Relaxed crystal structures

Eu4Bi3 (I-43d), relaxed in r2SCAN+rVV10:
{"group": "I-43d", "cell": {"a": 9.812}, "sites": [["Eu", "16c", 0.0722, 0.0722, 0.0722], ["Bi", "12a", 0.375, 0, 0.25]]}

Yb4Bi3 (I-43d), no spin, relaxed in r2SCAN+rVV10:
{"group": "I-43d", "cell": {"a": 9.426}, "sites": [["Yb", "16c", 0.0736, 0.0736, 0.0736], ["Bi", "12a", 0.375, 0, 0.25]]}

Yb4Bi3 (I-43d), relaxed in r2SCAN+rVV10:
{"group": "I-43d", "cell": {"a": 9.429}, "sites": [["Yb", "16c", 0.0734, 0.0734, 0.0734], ["Bi", "12a", 0.375, 0, 0.25]]}

Th4Sb3 (I-43d), relaxed in r2SCAN+rVV10:
{"group": "I-43d", "cell": {"a": 9.487}, "sites": [["Th", "16c", 0.0729, 0.0729, 0.0729], ["Sb", "12a", 0.375, 0, 0.25]]}

Yb4Bi3 (I-43d), relaxed in PBE:
{"group": "I-43d", "cell": {"a": 9.569}, "sites": [["Yb", "16c", 0.0737, 0.0737, 0.0737], ["Bi", "12a", 0.375, 0, 0.25]]}
